Relaxed structures: Li4PbSe2I2

In Li4PbSe2I2, one I atom in 8 (8-fold site) was replaced by S, Br or Te. All runs used one cell of 36 atoms, in which the atoms and the lattice relaxed.

S substituting for I (8-fold site) in Li4PbSe2I2 (P4/mmm), 1 in 8, spin-polarized, relaxed in PBE (VASP):
{"group": "I4/mmm", "cell": {"a": 9.374, "c": 22.228}, "sites": [["I", "2b", 0, 0, 0.5], ["I", "4c", 0, 0.5, 0], ["I", "4d", 0, 0.5, 0.25], ["I", "4e", 0, 0, 0.2615], ["Li", "16n", 0, 0.2191, 0.071], ["Li", "16n", 0, 0.2593, 0.414], ["Pb", "8f", 0.25, 0.25, 0.25], ["S", "2a", 0, 0, 0], ["Se", "16m", 0.2445, 0.2445, 0.1171]]}

Br substituting for I (8-fold site) in Li4PbSe2I2 (P4/mmm), 1 in 8, relaxed in PBE (VASP):
{"group": "I4/mmm", "cell": {"a": 9.406, "c": 22.739}, "sites": [["Br", "2a", 0, 0, 0], ["I", "2b", 0, 0, 0.5], ["I", "4c", 0, 0.5, 0], ["I", "4d", 0, 0.5, 0.25], ["I", "4e", 0, 0, 0.2549], ["Li", "16n", 0, 0.2445, 0.0811], ["Li", "16n", 0, 0.2518, 0.4153], ["Pb", "8f", 0.25, 0.25, 0.25], ["Se", "16m", 0.2479, 0.2479, 0.118]]}

Te substituting for I (8-fold site) in Li4PbSe2I2 (P4/mmm), 1 in 8, spin-polarized, relaxed in PBE (VASP):
{"group": "I4/mmm", "cell": {"a": 9.421, "c": 22.689}, "sites": [["I", "2b", 0, 0, 0.5], ["I", "4c", 0, 0.5, 0], ["I", "4d", 0, 0.5, 0.25], ["I", "4e", 0, 0, 0.2513], ["Li", "16n", 0, 0.2355, 0.0791], ["Li", "16n", 0, 0.2545, 0.4146], ["Pb", "8f", 0.25, 0.25, 0.25], ["Se", "16m", 0.249, 0.249, 0.1196], ["Te", "2a", 0, 0, 0]]}
